Relaxed structures from a DFT study of an adlayer of acac on Ni-terminated δ-Ni2Si(100) (axes b < a < c)

They can include metastable forms and reference structures, such as a clean host or a free molecule. Learned potentials proposed many of the starting structures, and made any amorphous part.

A slab (C25H35Ni72O10Si36), relaxed in rev-vdW-DF2 with the first 48 atoms held:
178
Lattice="13.1821 0 0 -5.6624 11.904 0 0 0 27.5" pbc="T T F"
Ni -0.02 1.707 6
Ni 10.021 3.691 6
Ni 6.881 5.675 6
Ni 3.74 7.659 6
Ni 0.599 9.643 6
Ni -2.542 11.627 6
Ni 4.464 1.849 6.646
Ni 1.323 3.833 6.646
Ni -1.818 5.817 6.646
Ni 8.223 7.801 6.646
Ni 5.083 9.785 6.646
Ni 1.942 11.769 6.646
Si 8.826 1.8 6.872
Si 5.686 3.784 6.872
Si 2.545 5.768 6.872
Si -0.596 7.752 6.872
Si -3.737 9.736 6.872
Si 6.305 11.72 6.872
Si 2.235 1.8 7.232
Si -0.905 3.784 7.232
Si 9.136 5.768 7.232
Si 5.995 7.752 7.232
Si 2.854 9.736 7.232
Si -0.286 11.72 7.232
Ni 11.055 1.849 7.459
Ni 7.914 3.833 7.459
Ni 4.773 5.817 7.459
Ni 1.632 7.801 7.459
Ni -1.508 9.785 7.459
Ni -4.649 11.769 7.459
Ni 6.571 1.707 8.104
Ni 3.43 3.691 8.104
Ni 0.289 5.675 8.104
Ni -2.851 7.659 8.104
Ni 7.19 9.643 8.104
Ni 4.049 11.627 8.104
Ni 3.47 0.277 8.508
Ni 0.33 2.261 8.508
Ni 10.371 4.245 8.508
Ni 7.23 6.229 8.508
Ni 4.09 8.213 8.508
Ni 0.949 10.197 8.508
Ni 12.169 0.135 9.154
Ni 9.028 2.119 9.154
Ni 5.887 4.103 9.154
Ni 2.747 6.087 9.154
Ni -0.394 8.071 9.154
Ni -3.535 10.055 9.154
Si 7.796 0.177 9.346
Si 4.659 2.157 9.348
Si 1.521 4.149 9.327
Si -1.623 6.134 9.347
Si 5.282 10.098 9.341
Si 8.424 8.112 9.362
Si 1.199 0.143 9.778
Si 11.244 2.139 9.764
Si 8.088 4.125 9.752
Si 4.95 6.109 9.778
Si 1.811 8.089 9.785
Si -1.324 10.064 9.769
Ni 5.555 0.098 9.926
Ni 2.42 2.093 9.918
Ni -0.718 4.084 9.905
Ni 9.317 6.052 9.933
Ni 6.184 8.05 9.918
Ni 3.039 10.032 9.907
Ni 0.613 6.21 10.54
Ni 10.02 0.211 10.563
Ni 6.863 2.182 10.555
Ni 3.75 4.193 10.579
Ni -2.555 8.139 10.572
Ni 7.503 10.138 10.591
Ni 0.048 1.768 11.019
Ni 10.069 3.779 11.009
Ni 6.918 5.789 11.022
Ni 3.785 7.769 11.015
Ni 0.687 9.726 11.037
Ni -2.48 11.723 11.03
Ni 4.449 1.81 11.61
Ni 1.308 3.788 11.563
Ni -1.855 5.803 11.595
Ni 8.205 7.753 11.624
Ni 5.061 9.765 11.596
Ni 1.903 11.747 11.608
Si 8.795 1.768 12.044
Ni 11.063 1.862 12.141
Si 5.627 3.742 12.072
Ni 7.891 3.844 12.076
Si 2.474 5.697 12.095
Si -3.775 9.673 12.098
Ni -1.502 9.767 12.1
Si 6.263 11.68 12.129
Si -0.899 3.79 12.242
Ni 4.735 5.818 12.178
Si -0.644 7.668 12.192
Ni 1.61 7.764 12.239
Ni -4.658 11.743 12.179
Si 2.271 1.839 12.326
Si 6.019 7.805 12.321
Si 2.891 9.792 12.31
Si 9.174 5.798 12.374
Si -0.265 11.76 12.376
Ni 6.609 1.789 12.947
Ni 0.263 5.633 12.883
Ni 4.052 11.692 12.941
Ni 3.423 3.723 12.959
Ni -2.84 7.723 12.989
Ni 7.185 9.672 12.972
O 1.769 1.183 13.926
O 5.552 7.08 13.914
O 2.452 9.059 13.912
O 8.92 5.175 14.033
O -0.647 11.335 14.061
H 10.395 2.83 14.383
H 6.643 4.658 14.552
H 0.193 8.87 14.643
H -2.955 10.682 14.633
H 3.222 6.618 14.732
O 6.467 1.943 14.848
O 3.123 3.818 14.845
O 3.906 11.701 14.821
O -3.048 7.792 14.907
O 6.936 9.703 14.865
C 9.711 4.748 15.012
C 6.195 6.683 15.016
C 2.349 0.825 15.068
H 8.78 2.82 15.074
C 3.006 8.713 15.07
C 9.776 3.271 15.193
H 5.037 4.904 15.22
C -0.023 10.919 15.152
C 6.083 5.231 15.31
H -4.527 11.01 15.342
H 1.668 7.076 15.415
C -3.466 11.289 15.4
C 2.749 7.295 15.462
H -1.299 9.253 15.476
C -0.224 9.477 15.464
C 3.962 10.963 15.84
C 6.509 1.259 15.907
C 3.077 3.113 15.892
C 10.358 5.601 15.878
C -2.841 7.028 15.891
C 6.825 7.529 15.898
C 6.982 8.946 15.873
C 3.675 9.565 15.926
C 2.926 1.698 15.965
C 0.643 11.755 16.02
H 10.221 2.992 16.157
H 6.485 4.985 16.302
H 0.243 9.188 16.415
H -3.055 11.052 16.39
H 3.132 7.072 16.466
H -2.357 5.127 16.745
H 7.155 7.051 16.825
H 10.946 0.337 16.945
H 3.185 1.252 16.927
H 3.949 9.106 16.877
H 0.959 11.299 16.96
H 7.619 2.713 17.058
H 7.172 10.695 17.122
C 4.352 11.68 17.116
C 6.765 2.033 17.185
C 3.148 3.874 17.2
H 3.958 4.616 17.175
C -2.578 7.677 17.236
H -2.699 8.764 17.169
C 7.242 9.606 17.213
H 2.203 4.428 17.327
H 9.235 0.513 17.359
H 5.882 2.656 17.398
H -1.549 7.458 17.565
H 8.253 9.347 17.566
H 6.936 1.375 18.046
H -3.255 7.274 18.004
H 6.532 9.249 17.974
H 4.477 11.003 17.97
H 3.276 3.21 18.065

A slab (C25H35Ni72O10Si36), relaxed in rev-vdW-DF2 with the first 48 atoms held:
178
Lattice="13.1821 0 0 -5.6624 11.904 0 0 0 27.5" pbc="T T F"
Ni -0.02 1.707 6
Ni 10.021 3.691 6
Ni 6.881 5.675 6
Ni 3.74 7.659 6
Ni 0.599 9.643 6
Ni -2.542 11.627 6
Ni 4.464 1.849 6.646
Ni 1.323 3.833 6.646
Ni -1.818 5.817 6.646
Ni 8.223 7.801 6.646
Ni 5.083 9.785 6.646
Ni 1.942 11.769 6.646
Si 8.826 1.8 6.872
Si 5.686 3.784 6.872
Si 2.545 5.768 6.872
Si -0.596 7.752 6.872
Si -3.737 9.736 6.872
Si 6.305 11.72 6.872
Si 2.235 1.8 7.232
Si -0.905 3.784 7.232
Si 9.136 5.768 7.232
Si 5.995 7.752 7.232
Si 2.854 9.736 7.232
Si -0.286 11.72 7.232
Ni 11.055 1.849 7.459
Ni 7.914 3.833 7.459
Ni 4.773 5.817 7.459
Ni 1.632 7.801 7.459
Ni -1.508 9.785 7.459
Ni -4.649 11.769 7.459
Ni 6.571 1.707 8.104
Ni 3.43 3.691 8.104
Ni 0.289 5.675 8.104
Ni -2.851 7.659 8.104
Ni 7.19 9.643 8.104
Ni 4.049 11.627 8.104
Ni 3.47 0.277 8.508
Ni 0.33 2.261 8.508
Ni 10.371 4.245 8.508
Ni 7.23 6.229 8.508
Ni 4.09 8.213 8.508
Ni 0.949 10.197 8.508
Ni 12.169 0.135 9.154
Ni 9.028 2.119 9.154
Ni 5.887 4.103 9.154
Ni 2.747 6.087 9.154
Ni -0.394 8.071 9.154
Ni -3.535 10.055 9.154
Si 7.792 0.188 9.33
Si 1.519 4.15 9.345
Si 8.427 8.096 9.347
Si 5.29 10.092 9.303
Si 4.651 2.161 9.359
Si -1.624 6.134 9.368
Si 8.092 4.133 9.745
Si -1.324 10.074 9.75
Si 1.214 0.158 9.76
Si 11.235 2.134 9.785
Si 4.952 6.107 9.772
Si 1.819 8.095 9.773
Ni 3.055 10.053 9.848
Ni 5.561 0.107 9.925
Ni 2.416 2.097 9.94
Ni -0.724 4.083 9.912
Ni 6.183 8.048 9.915
Ni 9.316 6.042 9.957
Ni 0.615 6.2 10.526
Ni 6.84 2.21 10.553
Ni 3.739 4.192 10.582
Ni -2.546 8.137 10.562
Ni 7.555 10.11 10.554
Ni 10.027 0.253 10.66
Ni 0.002 1.785 11.016
Ni 10.091 3.711 11.042
Ni 6.922 5.824 11.04
Ni 3.8 7.775 11.027
Ni 0.69 9.755 11.016
Ni -2.45 11.743 11.03
Ni 5.089 9.791 11.55
Ni 4.468 1.828 11.632
Ni 1.306 3.797 11.588
Ni -1.894 5.795 11.625
Ni 8.22 7.796 11.62
Ni 1.952 11.787 11.594
Si 6.33 11.689 11.871
Si 8.788 1.807 11.978
Si 5.637 3.77 12.094
Ni 7.901 3.888 12.059
Ni 4.734 5.84 12.145
Si -0.631 7.671 12.147
Si -3.742 9.704 12.069
Ni -1.474 9.786 12.067
Si 2.865 9.751 12.129
Ni -4.619 11.78 12.134
Si -0.913 3.79 12.244
Si 2.467 5.724 12.162
Ni 1.626 7.809 12.2
Si 6.034 7.832 12.34
Ni 11.067 1.834 12.397
Si 2.292 1.862 12.354
Si 9.126 5.848 12.417
Si -0.215 11.776 12.36
Ni 0.254 5.659 12.877
Ni 7.202 9.743 12.931
Ni 6.642 1.819 12.96
Ni 3.44 3.753 12.969
Ni -2.801 7.779 12.979
Ni 3.996 11.504 13.166
O 1.841 1.23 13.97
O 5.544 7.27 13.966
O -0.444 11.274 14.037
O 8.806 5.596 14.144
O 10.727 1.015 14.192
H 1.15 9.009 14.499
H -2.66 10.742 14.523
H 9.667 3.066 14.553
H 6.373 4.791 14.644
O 7.093 9.807 14.831
O 3.711 10.532 14.816
O 6.42 1.964 14.871
O 3.129 3.847 14.856
O -2.839 7.977 14.903
H -0.547 8.898 14.98
C 2.521 0.838 15.054
C 6.163 6.862 15.071
C 0.284 10.864 15.068
H -0.046 1.658 15.239
C 9.476 5.082 15.161
C 0.405 9.389 15.228
H -4.243 10.943 15.257
C -3.2 11.284 15.317
C 11.143 0.956 15.41
H 8.159 3.424 15.367
C 9.237 3.634 15.396
H 4.836 5.23 15.377
C 5.914 5.437 15.413
H -1.223 2.945 15.476
C 12.221 1.924 15.794
C 6.53 1.258 15.913
C 3.099 1.707 15.946
C 3.154 3.134 15.895
C -2.656 7.239 15.912
C 6.883 7.67 15.919
C 7.162 9.064 15.851
C 10.265 5.839 15.997
C 4.179 10.806 15.97
C 0.82 11.739 15.982
H 0.736 9.108 16.236
C 10.646 0.011 16.314
H 9.674 3.28 16.338
H -2.759 11.027 16.289
H 6.326 5.179 16.398
H 7.201 7.187 16.846
H 4.368 8.828 16.757
H 3.44 1.256 16.881
H -0.752 1.907 16.872
H -2.531 5.332 16.884
H 1.219 11.298 16.898
H -2.027 8.977 17.025
C 3.875 9.775 17.033
H 6.597 3.053 17.109
H 3.153 4.941 17.066
H 2.795 9.574 17.06
H 7.537 10.806 17.065
C 6.784 1.979 17.221
C 3.248 3.86 17.221
C -2.097 7.892 17.16
C 7.587 9.716 17.152
H 11.009 0.063 17.34
H -1.088 7.497 17.363
H 8.625 9.427 17.384
H 7.836 1.835 17.519
H 4.219 3.651 17.7
H 2.465 3.514 17.913
H 6.156 1.57 18.026
H -2.717 7.661 18.04
H 6.956 9.379 17.988
H 4.216 10.084 18.03

A slab (C25H35Ni72O10Si36), relaxed in rev-vdW-DF2 with the first 48 atoms held:
178
Lattice="13.1821 0 0 -5.6624 11.904 0 0 0 27.5" pbc="T T F"
Ni -0.02 1.707 6
Ni 10.021 3.691 6
Ni 6.881 5.675 6
Ni 3.74 7.659 6
Ni 0.599 9.643 6
Ni -2.542 11.627 6
Ni 4.464 1.849 6.646
Ni 1.323 3.833 6.646
Ni -1.818 5.817 6.646
Ni 8.223 7.801 6.646
Ni 5.083 9.785 6.646
Ni 1.942 11.769 6.646
Si 8.826 1.8 6.872
Si 5.686 3.784 6.872
Si 2.545 5.768 6.872
Si -0.596 7.752 6.872
Si -3.737 9.736 6.872
Si 6.305 11.72 6.872
Si 2.235 1.8 7.232
Si -0.905 3.784 7.232
Si 9.136 5.768 7.232
Si 5.995 7.752 7.232
Si 2.854 9.736 7.232
Si -0.286 11.72 7.232
Ni 11.055 1.849 7.459
Ni 7.914 3.833 7.459
Ni 4.773 5.817 7.459
Ni 1.632 7.801 7.459
Ni -1.508 9.785 7.459
Ni -4.649 11.769 7.459
Ni 6.571 1.707 8.104
Ni 3.43 3.691 8.104
Ni 0.289 5.675 8.104
Ni -2.851 7.659 8.104
Ni 7.19 9.643 8.104
Ni 4.049 11.627 8.104
Ni 3.47 0.277 8.508
Ni 0.33 2.261 8.508
Ni 10.371 4.245 8.508
Ni 7.23 6.229 8.508
Ni 4.09 8.213 8.508
Ni 0.949 10.197 8.508
Ni 12.169 0.135 9.154
Ni 9.028 2.119 9.154
Ni 5.887 4.103 9.154
Ni 2.747 6.087 9.154
Ni -0.394 8.071 9.154
Ni -3.535 10.055 9.154
Si 7.792 0.187 9.329
Si 1.519 4.15 9.345
Si 8.427 8.096 9.347
Si 5.289 10.092 9.303
Si 4.651 2.161 9.358
Si -1.624 6.134 9.368
Si 8.091 4.132 9.747
Si 1.213 0.157 9.761
Si 11.234 2.133 9.786
Si 4.951 6.105 9.773
Si 1.819 8.094 9.772
Si -1.324 10.073 9.752
Ni 3.054 10.052 9.848
Ni 5.561 0.106 9.924
Ni 2.416 2.096 9.938
Ni -0.725 4.082 9.912
Ni 6.183 8.047 9.913
Ni 9.316 6.042 9.956
Ni 0.614 6.199 10.525
Ni 6.839 2.208 10.553
Ni 3.738 4.191 10.582
Ni -2.546 8.137 10.564
Ni 7.555 10.109 10.555
Ni 10.027 0.252 10.659
Ni 0.001 1.78 11.017
Ni 10.086 3.71 11.041
Ni 6.92 5.821 11.039
Ni 3.798 7.771 11.028
Ni 0.687 9.752 11.014
Ni -2.452 11.738 11.029
Ni 5.087 9.787 11.548
Ni 4.463 1.824 11.629
Ni 1.303 3.793 11.586
Ni -1.896 5.79 11.624
Ni 8.217 7.792 11.619
Ni 1.952 11.782 11.592
Si 6.327 11.685 11.874
Si 8.784 1.803 11.978
Si 5.632 3.764 12.097
Ni 7.895 3.882 12.063
Ni 4.731 5.834 12.149
Si -0.634 7.667 12.144
Si -3.745 9.698 12.073
Si 2.864 9.747 12.129
Ni -1.477 9.78 12.074
Ni -4.622 11.773 12.138
Si -0.915 3.787 12.243
Si 2.465 5.721 12.162
Ni 1.623 7.807 12.199
Si 6.031 7.826 12.336
Ni 11.064 1.834 12.394
Si 2.288 1.856 12.35
Si 9.122 5.844 12.416
Si -0.216 11.773 12.354
Ni 0.252 5.655 12.876
Ni 7.198 9.736 12.931
Ni 6.635 1.809 12.959
Ni 3.433 3.745 12.97
Ni -2.806 7.768 12.979
Ni 3.999 11.502 13.162
O 1.834 1.208 13.96
O 5.534 7.252 13.957
O -0.455 11.234 14.021
O 8.782 5.571 14.137
O 10.726 1.018 14.187
H 1.138 8.972 14.488
H -2.666 10.722 14.524
H 9.603 3.035 14.568
H 6.325 4.765 14.652
O 7.084 9.786 14.832
O 3.72 10.531 14.812
O 6.395 1.938 14.868
O 3.107 3.829 14.854
O -2.846 7.952 14.903
H -0.556 8.862 14.98
C 2.506 0.818 15.05
C 6.144 6.842 15.066
C 0.274 10.83 15.054
H -0.062 1.705 15.224
C 9.444 5.058 15.16
C 0.397 9.355 15.22
H -4.252 10.919 15.251
C -3.211 11.264 15.314
C 11.142 0.964 15.406
H 8.105 3.422 15.385
C 9.186 3.616 15.408
H 4.795 5.231 15.384
C 5.876 5.423 15.417
H -1.26 2.966 15.485
C 12.205 1.947 15.79
C 7.158 9.039 15.847
C 6.503 1.226 15.906
C 3.071 1.69 15.947
C 3.123 3.117 15.894
C -2.668 7.209 15.909
C 6.871 7.645 15.913
C 10.24 5.811 15.994
C 4.187 10.807 15.966
C 0.808 11.706 15.967
H 0.735 9.08 16.227
C 10.652 0.014 16.309
H -2.773 11.01 16.288
H 9.621 3.262 16.352
H 6.285 5.166 16.403
H 7.186 7.159 16.84
H 4.413 8.842 16.773
H 3.402 1.242 16.887
H -0.757 1.924 16.867
H 10.62 5.302 16.882
H 1.209 11.264 16.881
H -2.03 8.94 17.028
H 2.812 9.543 17.03
C 3.886 9.776 17.029
H 6.561 3.017 17.109
H 2.984 4.911 17.071
C 7.593 9.682 17.149
H 7.533 10.773 17.072
C 6.733 1.941 17.222
C 3.213 3.849 17.218
C -2.099 7.854 17.157
H 11.014 0.07 17.336
H -1.088 7.459 17.35
H 8.637 9.401 17.365
H 7.775 1.784 17.547
H 4.236 3.765 17.624
H 6.079 1.538 18.01
H 2.529 3.415 17.962
H -2.712 7.617 18.04
H 6.977 9.332 17.99
H 4.195 10.101 18.032

A slab (C30H42Ni72O12Si36), relaxed in rev-vdW-DF2 with the first 48 atoms held:
192
Lattice="13.1821 0 0 -5.6624 11.904 0 0 0 27.5" pbc="T T F"
Ni -0.02 1.707 6
Ni 10.021 3.691 6
Ni 6.881 5.675 6
Ni 3.74 7.659 6
Ni 0.599 9.643 6
Ni -2.542 11.627 6
Ni 4.464 1.849 6.646
Ni 1.323 3.833 6.646
Ni -1.818 5.817 6.646
Ni 8.223 7.801 6.646
Ni 5.083 9.785 6.646
Ni 1.942 11.769 6.646
Si 8.826 1.8 6.872
Si 5.686 3.784 6.872
Si 2.545 5.768 6.872
Si -0.596 7.752 6.872
Si -3.737 9.736 6.872
Si 6.305 11.72 6.872
Si 2.235 1.8 7.232
Si -0.905 3.784 7.232
Si 9.136 5.768 7.232
Si 5.995 7.752 7.232
Si 2.854 9.736 7.232
Si -0.286 11.72 7.232
Ni 11.055 1.849 7.459
Ni 7.914 3.833 7.459
Ni 4.773 5.817 7.459
Ni 1.632 7.801 7.459
Ni -1.508 9.785 7.459
Ni -4.649 11.769 7.459
Ni 6.571 1.707 8.104
Ni 3.43 3.691 8.104
Ni 0.289 5.675 8.104
Ni -2.851 7.659 8.104
Ni 7.19 9.643 8.104
Ni 4.049 11.627 8.104
Ni 3.47 0.277 8.508
Ni 0.33 2.261 8.508
Ni 10.371 4.245 8.508
Ni 7.23 6.229 8.508
Ni 4.09 8.213 8.508
Ni 0.949 10.197 8.508
Ni 12.169 0.135 9.154
Ni 9.028 2.119 9.154
Ni 5.887 4.103 9.154
Ni 2.747 6.087 9.154
Ni -0.394 8.071 9.154
Ni -3.535 10.055 9.154
Si 7.797 0.186 9.303
Si 4.654 2.153 9.333
Si 1.525 4.137 9.336
Si -1.625 6.138 9.302
Si 8.413 8.105 9.332
Si 5.285 10.089 9.334
Si 1.213 0.168 9.736
Si 4.973 6.12 9.734
Si 11.233 2.135 9.792
Si 8.093 4.131 9.752
Si 1.811 8.086 9.793
Si -1.329 10.084 9.751
Ni 5.567 0.111 9.885
Ni 2.421 2.09 9.937
Ni -0.715 4.098 9.854
Ni 9.326 6.063 9.884
Ni 6.182 8.043 9.935
Ni 3.045 10.05 9.853
Ni 3.778 4.152 10.541
Ni 7.538 10.106 10.542
Ni 6.846 2.217 10.566
Ni -2.577 8.169 10.566
Ni 10.018 0.237 10.674
Ni 0.595 6.189 10.674
Ni 0.025 1.848 11.014
Ni 3.787 7.8 11.015
Ni -2.438 11.768 11.049
Ni 10.089 3.758 11.055
Ni 6.984 5.817 11.051
Ni 0.667 9.711 11.056
Ni -1.866 5.873 11.55
Ni 4.52 1.854 11.616
Ni 1.323 3.854 11.602
Ni 8.278 7.809 11.614
Ni 5.087 9.804 11.599
Ni 1.897 11.824 11.552
Si 2.579 5.761 11.849
Si 6.338 11.714 11.85
Si 8.79 1.795 11.954
Si -0.632 7.747 11.952
Si -0.916 3.831 12.136
Si 5.657 3.788 12.077
Ni 7.893 3.836 12.117
Ni 4.814 5.889 12.057
Si -3.765 9.742 12.073
Ni -1.529 9.789 12.116
Si 2.847 9.782 12.135
Ni -4.608 11.844 12.06
Si 9.115 5.728 12.233
Si -0.304 11.678 12.237
Ni 11.081 1.858 12.339
Ni 1.66 7.809 12.336
Si 2.333 1.909 12.363
Si 6.09 7.856 12.365
Ni 3.485 3.869 12.932
Ni 7.247 9.824 12.933
Ni 6.672 1.877 13.101
Ni -2.751 7.831 13.102
Ni 0.067 5.614 13.196
Ni 3.841 11.557 13.197
O 5.632 0.158 13.967
O 9.385 6.123 13.961
O 10.661 1.071 14.134
O 2.011 1.536 14.06
O 1.24 7.018 14.13
O 5.783 7.527 14.071
H 10.368 3.623 14.446
H 0.978 9.564 14.436
H -2.473 11.035 14.437
H 6.927 5.11 14.457
H 8.64 3.671 14.808
O 3.362 4.054 14.839
H -0.747 9.603 14.811
O 7.129 10.027 14.841
H 0.025 1.149 14.894
H 3.786 7.038 14.868
O 6.845 2.386 15.013
O -0.384 4.91 14.972
O -2.566 8.341 15.012
O 3.418 10.826 14.966
C 2.719 1.093 15.093
C 9.622 4.041 15.145
C 9.711 5.519 15.094
C 6.474 7.079 15.111
C 0.235 9.977 15.141
C 0.316 11.456 15.092
H -0.726 2.712 15.165
H 3.078 8.62 15.15
C 11.17 0.992 15.314
H 5.391 5.247 15.28
C 6.43 5.606 15.31
C 1.753 6.93 15.308
H -4.011 11.158 15.258
C -2.975 11.525 15.29
C -0.71 1.672 15.526
C 3.072 7.579 15.509
C 3.474 3.357 15.887
C 7.237 9.341 15.896
C 3.341 1.938 15.978
C 7.091 7.924 16.001
C 6.418 0.319 16.15
C 6.814 1.682 16.066
C 0.115 5.245 16.101
C -2.619 7.642 16.068
H 0.453 9.599 16.149
C 3.908 11.169 16.097
H 9.83 3.663 16.154
H 6.92 5.302 16.243
C 10.141 6.287 16.154
H -2.483 11.224 16.223
C 10.555 0.243 16.322
C 1.126 6.196 16.32
H -0.381 1.634 16.573
H 3.412 7.531 16.552
H 3.74 1.477 16.883
H 7.479 7.466 16.913
H 3.875 5.16 17.007
H 7.664 11.15 16.995
H -1.327 3.999 17.131
H 10.297 5.779 17.106
H 2.483 9.909 17.133
H 0.931 11.713 17.096
C 3.802 4.081 17.177
C 7.575 10.075 17.177
H 10.968 0.314 17.328
C 7.347 2.315 17.334
H 7.267 3.408 17.283
C -0.359 4.475 17.319
H 1.545 6.26 17.325
C -2.079 8.27 17.336
H -2.163 9.362 17.291
C 3.459 10.373 17.308
H 8.416 2.055 17.433
H -1.008 8.014 17.424
H 4.185 9.566 17.504
H 0.368 3.68 17.555
H 4.758 3.711 17.582
H 8.524 9.696 17.588
H 3.031 3.881 17.937
H 6.799 9.896 17.939
H 6.827 1.939 18.226
H -0.43 5.133 18.197
H -2.591 7.887 18.23
H 3.416 11.01 18.203

A slab (C30H42Ni72O12Si36), relaxed in rev-vdW-DF2 with the first 48 atoms held:
192
Lattice="13.1821 0 0 -5.6624 11.904 0 0 0 27.5" pbc="T T F"
Ni -0.02 1.707 6
Ni 10.021 3.691 6
Ni 6.881 5.675 6
Ni 3.74 7.659 6
Ni 0.599 9.643 6
Ni -2.542 11.627 6
Ni 4.464 1.849 6.646
Ni 1.323 3.833 6.646
Ni -1.818 5.817 6.646
Ni 8.223 7.801 6.646
Ni 5.083 9.785 6.646
Ni 1.942 11.769 6.646
Si 8.826 1.8 6.872
Si 5.686 3.784 6.872
Si 2.545 5.768 6.872
Si -0.596 7.752 6.872
Si -3.737 9.736 6.872
Si 6.305 11.72 6.872
Si 2.235 1.8 7.232
Si -0.905 3.784 7.232
Si 9.136 5.768 7.232
Si 5.995 7.752 7.232
Si 2.854 9.736 7.232
Si -0.286 11.72 7.232
Ni 11.055 1.849 7.459
Ni 7.914 3.833 7.459
Ni 4.773 5.817 7.459
Ni 1.632 7.801 7.459
Ni -1.508 9.785 7.459
Ni -4.649 11.769 7.459
Ni 6.571 1.707 8.104
Ni 3.43 3.691 8.104
Ni 0.289 5.675 8.104
Ni -2.851 7.659 8.104
Ni 7.19 9.643 8.104
Ni 4.049 11.627 8.104
Ni 3.47 0.277 8.508
Ni 0.33 2.261 8.508
Ni 10.371 4.245 8.508
Ni 7.23 6.229 8.508
Ni 4.09 8.213 8.508
Ni 0.949 10.197 8.508
Ni 12.169 0.135 9.154
Ni 9.028 2.119 9.154
Ni 5.887 4.103 9.154
Ni 2.747 6.087 9.154
Ni -0.394 8.071 9.154
Ni -3.535 10.055 9.154
Si 7.798 0.186 9.302
Si 4.654 2.153 9.332
Si 1.525 4.137 9.336
Si -1.625 6.138 9.302
Si 8.413 8.105 9.332
Si 5.285 10.089 9.335
Si 1.214 0.168 9.734
Si 4.974 6.12 9.734
Si 11.234 2.135 9.792
Si 8.094 4.132 9.751
Si 1.812 8.087 9.792
Si -1.328 10.084 9.751
Ni 5.568 0.111 9.885
Ni 2.422 2.091 9.937
Ni -0.714 4.098 9.854
Ni 9.327 6.064 9.885
Ni 6.182 8.043 9.937
Ni 3.046 10.05 9.853
Ni 3.778 4.153 10.541
Ni 7.538 10.106 10.541
Ni 6.847 2.218 10.566
Ni -2.575 8.17 10.566
Ni 10.02 0.236 10.674
Ni 0.597 6.188 10.673
Ni 0.026 1.85 11.014
Ni 3.786 7.801 11.014
Ni 10.092 3.761 11.055
Ni 6.986 5.819 11.052
Ni 0.67 9.713 11.055
Ni -2.436 11.771 11.051
Ni 4.522 1.857 11.616
Ni 1.328 3.852 11.602
Ni -1.862 5.874 11.551
Ni 8.281 7.811 11.615
Ni 5.089 9.804 11.601
Ni 1.899 11.825 11.551
Si 2.579 5.762 11.851
Si -0.63 7.749 11.95
Si 6.339 11.714 11.851
Si 8.793 1.797 11.951
Si -0.912 3.832 12.135
Si 5.66 3.792 12.073
Ni 7.897 3.839 12.116
Ni 4.815 5.893 12.054
Si -3.762 9.745 12.072
Ni -1.526 9.791 12.116
Si 2.849 9.783 12.135
Ni -4.607 11.846 12.056
Si 9.12 5.731 12.236
Si -0.301 11.682 12.237
Ni 11.083 1.859 12.338
Ni 1.661 7.811 12.337
Si 2.335 1.906 12.366
Si 6.094 7.856 12.367
Ni 3.491 3.874 12.933
Ni 7.252 9.827 12.934
Ni 6.675 1.881 13.1
Ni -2.748 7.834 13.101
Ni 0.077 5.609 13.196
Ni 3.842 11.559 13.196
O 5.637 0.168 13.967
O 9.395 6.123 13.965
O 10.659 1.076 14.134
O 2.032 1.568 14.071
O 1.237 7.027 14.132
O 5.795 7.533 14.075
H 10.394 3.624 14.434
H 6.951 5.113 14.442
H 0.981 9.573 14.432
H -2.463 11.057 14.438
H 8.67 3.668 14.813
O 3.385 4.067 14.842
H -0.743 9.614 14.815
O 7.145 10.025 14.843
H 0.033 1.118 14.863
H 3.792 7.051 14.853
O 6.864 2.393 15.009
O -0.352 4.889 14.97
O -2.556 8.346 15.009
O 3.422 10.829 14.968
C 2.735 1.115 15.102
H -0.695 2.691 15.15
C 9.654 4.039 15.141
C 9.739 5.517 15.091
C 6.494 7.077 15.107
H 3.078 8.629 15.143
C 0.242 9.987 15.141
C 0.325 11.465 15.091
C 11.183 0.984 15.308
H 5.415 5.243 15.265
C 6.453 5.604 15.297
C 1.762 6.932 15.305
H -4.001 11.182 15.258
C -2.964 11.546 15.292
C -0.688 1.649 15.506
C 3.079 7.587 15.499
C 3.502 3.374 15.892
C 7.261 9.335 15.895
C 3.361 1.956 15.988
C 7.118 7.918 15.995
C 6.433 0.327 16.147
C 6.836 1.689 16.062
H 9.874 3.66 16.148
C 0.149 5.224 16.098
C 10.181 6.284 16.148
C -2.592 7.643 16.063
H 0.464 9.608 16.147
C 3.92 11.167 16.097
H 6.944 5.296 16.229
H -2.474 11.239 16.224
C 10.574 0.234 16.317
C 1.149 6.187 16.316
H -0.345 1.602 16.548
H 3.426 7.538 16.539
H 3.76 1.494 16.893
H 7.514 7.456 16.902
H 3.907 5.18 17.005
H 7.694 11.141 16.999
H -1.281 3.97 17.136
H 10.354 5.772 17.095
H 2.494 9.91 17.136
H 0.95 11.719 17.092
C 3.848 4.1 17.175
C 7.605 10.065 17.177
H 10.998 0.298 17.32
C 7.383 2.316 17.327
H 7.316 3.409 17.275
C -0.307 4.439 17.313
H 1.575 6.249 17.319
C -2.044 8.27 17.328
H -2.123 9.363 17.282
C 3.471 10.373 17.309
H 8.449 2.043 17.421
H -0.975 8.008 17.414
H 0.42 3.637 17.524
H 4.196 9.565 17.505
H 4.817 3.74 17.559
H 8.556 9.683 17.584
H 6.832 9.883 17.941
H 3.096 3.892 17.952
H 6.862 1.948 18.222
H -0.358 5.085 18.201
H -2.556 7.892 18.224
H 3.43 11.011 18.203
